Relaxed surfaces of Ga7AlP8 (F-43m)

Miller indices refer to the conventional cell with roughly a = 11.0 Å. A slab's termination, or an adsorbate's site, needn't be the most stable one. Unless it was free, the lattice is the bulk crystal's, which may come from another functional.

A (110) slab (3 Al, 21 Ga and 24 P atoms), relaxed in r2SCAN+rVV10 with the first 16 atoms held:
48
Lattice="7.6947 0 0 0 10.8819 0 0 0 23.5594" pbc="T T F"
P 0 1.36 10.819
P 3.847 1.36 10.819
Ga 1.925 2.72 10.819
Ga 5.77 2.72 10.819
P 0 6.801 10.818
P 3.847 6.801 10.818
Ga 1.923 8.161 10.817
Ga 5.772 8.161 10.817
Ga 0 0 12.742
Ga 3.847 0.002 12.742
P 1.924 4.081 12.742
P 5.771 4.081 12.742
Al 0 5.441 12.742
Ga 3.847 5.439 12.742
P 1.924 9.522 12.742
P 5.771 9.522 12.742
P 0 1.226 6.785
P 3.847 1.243 6.784
P 0 6.663 6.773
P 3.847 6.664 6.783
Ga 1.919 2.364 7.389
Ga 5.775 2.364 7.389
Ga 1.922 7.797 7.382
Ga 5.773 7.797 7.382
Ga 0 0.029 8.836
Al 3.847 0.039 8.819
Ga 0 5.479 8.831
Ga 3.847 5.475 8.835
P 1.922 4.115 8.905
P 5.772 4.115 8.905
P 1.924 9.551 8.9
P 5.77 9.551 8.9
P 0 1.387 14.662
P 3.847 1.386 14.667
Ga 1.924 2.751 14.725
Ga 5.77 2.751 14.725
P 0 6.831 14.661
P 3.847 6.832 14.66
Ga 1.924 8.198 14.732
Ga 5.77 8.198 14.732
Ga 0 5.08 16.18
Ga 3.847 5.08 16.177
Ga 0 10.52 16.189
Al 3.847 10.516 16.193
P 1.925 3.943 16.778
P 5.77 3.943 16.778
P 1.917 9.383 16.786
P 5.777 9.383 16.786

A (311) slab (4 Al, 28 Ga and 32 P atoms), relaxed in r2SCAN+rVV10 with the first 24 atoms held:
64
Lattice="7.6947 0 0 -3.8473 12.7602 0 0 0 25.8342" pbc="T T F"
Ga 1.923 4.059 10.661
Ga 5.772 4.059 10.661
Ga 0 10.439 10.663
Al 3.847 10.44 10.661
P 0 3.48 11.891
P 3.847 3.48 11.892
P -1.924 9.86 11.892
P 1.924 9.86 11.892
Ga 0 1.161 12.3
Ga 3.847 1.16 12.302
Ga -1.923 7.541 12.302
Ga 1.923 7.541 12.302
P 1.924 0.58 13.532
P 5.771 0.58 13.532
P 0 6.96 13.532
P 3.847 6.96 13.532
Al 0 4.64 13.942
Ga 3.847 4.639 13.944
Ga -1.923 11.019 13.942
Ga 1.923 11.019 13.942
P 1.924 4.06 15.173
P 5.771 4.06 15.173
P 0 10.44 15.172
P 3.847 10.44 15.173
P 3.035 5.886 6.828
P 1.118 12.245 6.841
P 0.767 5.845 6.857
P -1.147 12.226 6.859
Ga 0.131 3.835 7.753
Al 3.725 3.893 7.756
Ga -1.796 10.221 7.752
Ga 1.804 10.261 7.759
P 5.772 2.967 8.468
P 3.845 9.349 8.479
P 1.942 2.734 8.633
P 0.013 9.117 8.638
Ga 5.677 0.551 8.901
Ga 3.75 6.925 8.892
Ga 2.007 0.403 8.986
Ga 0.083 6.783 8.978
P 5.743 6.375 10.119
P 3.817 12.757 10.123
P 3.876 0.006 10.297
P 1.951 6.387 10.295
Ga 1.904 1.725 15.572
Ga 5.79 1.76 15.6
Ga -0.02 8.104 15.572
Ga 3.872 8.139 15.599
P -0.018 1.091 16.8
P 3.865 1.149 16.771
P -1.941 7.467 16.8
P 1.944 7.528 16.767
Ga 5.772 5.112 17.337
Ga 3.855 11.494 17.334
Al -0.011 11.611 17.347
Ga 1.916 5.241 17.353
Ga 0.688 2.659 18.378
Ga 3.151 2.685 18.386
Ga -1.238 9.032 18.379
Ga 1.225 9.052 18.389
P -0.022 4.791 18.648
P 3.866 4.815 18.65
P -1.944 11.159 18.641
P 1.941 11.176 18.626

A (100) slab (2 Al, 14 Ga and 16 P atoms), relaxed in r2SCAN+rVV10:
32
Lattice="7.6947 0 0 0 7.6947 0 0 0 24.8219" pbc="T T F"
Ga 5.765 1.921 8.038
Ga 1.93 5.774 8.038
P 0.241 1.926 8.224
P 3.593 1.925 8.226
P 4.101 5.77 8.226
P 7.454 5.768 8.224
Al 0 0 9.655
Ga 3.847 0 9.677
Ga 0 3.847 9.682
Ga 3.847 3.847 9.676
P 1.918 -0.001 11.047
P 5.776 0.001 11.047
P 1.925 3.848 11.056
P 5.769 3.847 11.056
Ga 1.927 1.92 12.41
Ga 5.767 1.92 12.412
Ga 1.927 5.775 12.412
Ga 5.767 5.775 12.41
P 0 1.922 13.766
P 3.847 1.929 13.774
P 0 5.773 13.766
P 3.848 5.766 13.774
Ga 0 0 15.146
Ga 3.847 0 15.145
Ga 0 3.847 15.14
Al 3.847 3.847 15.167
P 5.772 0.254 16.596
P 5.774 3.607 16.598
P 1.921 4.088 16.598
P 1.922 7.441 16.596
Ga 1.927 1.918 16.783
Ga 5.768 5.777 16.783

A (331) slab (5 Al, 35 Ga and 40 P atoms), relaxed in r2SCAN+rVV10 with the first 32 atoms held:
80
Lattice="7.6947 0 0 3.8473 16.7701 0 0 0 25.4874" pbc="T T F"
Ga 1.925 3.972 10.717
Ga 5.77 3.972 10.717
Ga 3.847 12.358 10.715
Ga 7.695 12.357 10.716
P 3.847 2.648 11.028
P 7.695 2.648 11.028
P 5.771 11.033 11.028
P 9.618 11.033 11.028
Ga 3.847 7.06 11.964
Al 7.695 7.061 11.964
Ga 5.77 15.446 11.963
Ga 9.619 15.446 11.963
P 1.924 5.737 12.276
P 5.771 5.737 12.276
P 3.847 14.122 12.276
P 7.695 14.122 12.276
Ga 3.847 1.767 13.212
Ga 7.695 1.765 13.212
Ga 5.772 10.151 13.213
Ga 9.617 10.151 13.213
P 1.924 0.441 13.524
P 5.771 0.441 13.524
P 3.847 8.826 13.524
P 7.695 8.827 13.524
Ga 1.925 4.854 14.459
Ga 5.77 4.854 14.459
Al 3.847 13.24 14.46
Ga 7.695 13.238 14.461
P 3.847 3.531 14.772
P 7.695 3.53 14.772
P 5.771 11.916 14.773
P 9.618 11.916 14.773
P 3.851 1.638 7.093
P 7.698 1.597 7.092
P 5.777 9.913 7.107
P 9.617 9.912 7.107
Ga 1.908 2.857 7.448
Ga 5.793 2.857 7.448
Al 3.849 11.113 7.417
Ga 7.698 11.108 7.408
Ga 3.852 6.436 7.865
P 3.85 13.249 8.393
P 7.698 13.237 8.399
P 2.017 4.925 8.467
P 5.686 4.925 8.468
Ga 7.699 5.987 8.634
Ga 5.778 14.494 8.583
Ga 9.617 14.494 8.585
Al 3.849 0.973 9.358
Ga 7.697 0.965 9.381
Ga 5.734 9.276 9.435
Ga 9.66 9.275 9.435
P 3.85 7.924 9.749
P 7.697 7.988 9.76
P 5.774 16.414 9.769
P 9.619 16.414 9.77
Ga 3.846 8.023 15.804
Ga 7.694 8.064 15.812
Ga 5.77 16.421 15.807
Ga 9.616 16.421 15.806
P 1.915 6.668 15.958
P 5.777 6.668 15.957
P 3.846 15.048 15.963
P 7.693 15.046 15.962
Al 3.845 2.612 17.043
Ga 7.693 2.588 17.049
Ga 5.8 10.977 17.042
Ga 9.587 10.974 17.045
P 1.928 1.288 17.399
P 5.765 1.288 17.397
P 3.848 9.671 17.392
P 7.693 9.626 17.487
Ga 1.917 5.277 17.828
Ga 5.774 5.279 17.827
Ga 3.845 13.647 17.83
Ga 7.693 13.655 17.835
P 7.693 4.334 18.677
P 3.846 4.353 18.672
P 5.771 12.707 18.685
P 9.615 12.708 18.686

A (331) slab (5 Al, 35 Ga and 40 P atoms), relaxed in r2SCAN+rVV10 with the first 32 atoms held:
80
Lattice="7.6947 0 0 3.8473 16.7701 0 0 0 25.4874" pbc="T T F"
Ga 1.925 3.972 10.717
Ga 5.77 3.972 10.717
Ga 3.847 12.358 10.715
Ga 7.695 12.357 10.716
P 3.847 2.648 11.028
P 7.695 2.648 11.028
P 5.771 11.033 11.028
P 9.618 11.033 11.028
Ga 3.847 7.06 11.964
Al 7.695 7.061 11.964
Ga 5.77 15.446 11.963
Ga 9.619 15.446 11.963
P 1.924 5.737 12.276
P 5.771 5.737 12.276
P 3.847 14.122 12.276
P 7.695 14.122 12.276
Ga 3.847 1.767 13.212
Ga 7.695 1.765 13.212
Ga 5.772 10.151 13.213
Ga 9.617 10.151 13.213
P 1.924 0.441 13.524
P 5.771 0.441 13.524
P 3.847 8.826 13.524
P 7.695 8.827 13.524
Ga 1.925 4.854 14.459
Ga 5.77 4.854 14.459
Al 3.847 13.24 14.46
Ga 7.695 13.238 14.461
P 3.847 3.531 14.772
P 7.695 3.53 14.772
P 5.771 11.916 14.773
P 9.618 11.916 14.773
P 3.847 1.643 7.097
P 7.694 1.601 7.095
P 5.771 9.912 7.113
P 9.611 9.909 7.111
Al 3.842 11.108 7.425
Ga 7.692 11.104 7.414
Ga 1.903 2.866 7.459
Ga 5.79 2.866 7.459
Ga 3.847 6.481 7.768
P 3.848 13.249 8.396
P 7.694 13.237 8.403
P 2.031 4.93 8.48
P 5.664 4.931 8.48
Ga 7.695 5.962 8.639
Ga 5.776 14.494 8.593
Ga 9.614 14.493 8.592
Al 3.847 0.974 9.356
Ga 7.694 0.967 9.377
Ga 5.726 9.262 9.441
Ga 9.663 9.263 9.44
P 3.847 7.906 9.748
P 7.695 7.978 9.759
P 5.772 16.416 9.774
P 9.617 16.415 9.773
Ga 3.847 7.992 15.785
Ga 7.694 8.069 15.809
Ga 5.771 16.409 15.794
Ga 9.618 16.409 15.794
P 1.909 6.669 15.961
P 5.785 6.669 15.961
P 3.847 15.048 15.965
P 7.695 15.048 15.965
Al 3.847 2.632 17.05
Ga 7.695 2.603 17.058
Ga 5.834 10.99 17.053
Ga 9.555 10.99 17.053
P 3.847 9.737 17.272
P 1.929 1.316 17.351
P 5.765 1.316 17.351
P 7.694 9.631 17.492
Ga 1.919 5.283 17.834
Ga 5.775 5.283 17.834
Ga 3.847 13.649 17.835
Ga 7.695 13.665 17.845
P 7.694 4.346 18.686
P 3.847 4.365 18.683
P 5.774 12.723 18.694
P 9.615 12.723 18.694

A (210) slab (5 Al, 35 Ga and 40 P atoms), relaxed in r2SCAN+rVV10 with the first 28 atoms held:
80
Lattice="10.8819 0 0 -5.441 12.1663 0 0 0 26.1065" pbc="T T F"
Ga 0 2.433 11.228
Al 5.441 2.433 11.228
Ga -2.72 8.515 11.228
Ga 2.72 8.518 11.229
P 1.36 0.608 11.837
P 6.801 0.608 11.837
P -1.36 6.691 11.837
P 4.081 6.692 11.837
Ga 2.72 4.866 12.446
Ga 8.161 4.867 12.444
Ga 0.002 10.95 12.445
Ga 5.439 10.95 12.445
P -1.36 3.042 13.053
P 4.081 3.042 13.053
P -4.081 9.125 13.053
P 1.36 9.125 13.053
Ga 2.72 1.218 13.662
Ga 8.161 1.215 13.661
Al 0 7.3 13.662
Ga 5.441 7.3 13.662
P 1.36 5.475 14.27
P 6.801 5.475 14.27
P -1.36 11.558 14.27
P 4.081 11.558 14.27
Ga 0.002 3.65 14.878
Ga 5.439 3.65 14.878
Ga -2.72 9.732 14.88
Ga 2.72 9.734 14.877
Ga 5.188 0.252 6.902
Ga -0.159 0.385 6.899
P -1.972 9.768 7.228
P 3.452 9.755 7.237
P -1.253 5.579 7.956
P 4.183 5.581 7.972
Ga -2.434 7.605 8.063
Ga 3 7.602 8.074
P -3.608 11.128 8.072
P 1.83 11.133 8.067
Ga -0.048 9.821 8.845
Al 5.379 9.813 8.814
Ga 3.106 3.846 9.097
Ga 8.552 3.845 9.083
P 4.212 1.799 9.261
P 9.661 1.791 9.26
P 1.202 7.913 9.467
P 6.648 7.916 9.46
Ga 8.194 0.045 10.003
Ga 2.75 0.055 10.002
Ga -0.055 6.03 9.965
Ga 5.398 6.034 9.972
P 6.81 4.249 10.593
P 1.36 4.252 10.598
P -1.359 10.395 10.694
P 4.092 10.387 10.684
P 1.355 1.767 15.414
P 6.802 1.772 15.411
P -1.354 7.918 15.515
P 4.087 7.916 15.512
Ga 2.675 6.132 16.136
Ga 8.109 6.139 16.14
Al -5.413 12.11 16.125
Ga 0.034 12.108 16.105
P -1.515 4.259 16.639
P 3.93 4.252 16.653
P -3.943 10.365 16.853
P 1.506 10.379 16.852
Ga 0.393 8.331 17.018
Ga 5.827 8.318 17.028
Ga 2.666 2.348 17.264
Ga 8.113 2.351 17.257
P 4.546 1.027 18.033
P 9.993 1.057 18.049
Al 5.73 4.546 18.047
Ga 0.279 4.57 18.042
P 1.466 6.589 18.139
P 6.906 6.584 18.145
P 0.748 2.422 18.88
P 6.191 2.374 18.876
Ga -2.925 11.847 19.198
Ga 2.487 11.932 19.245
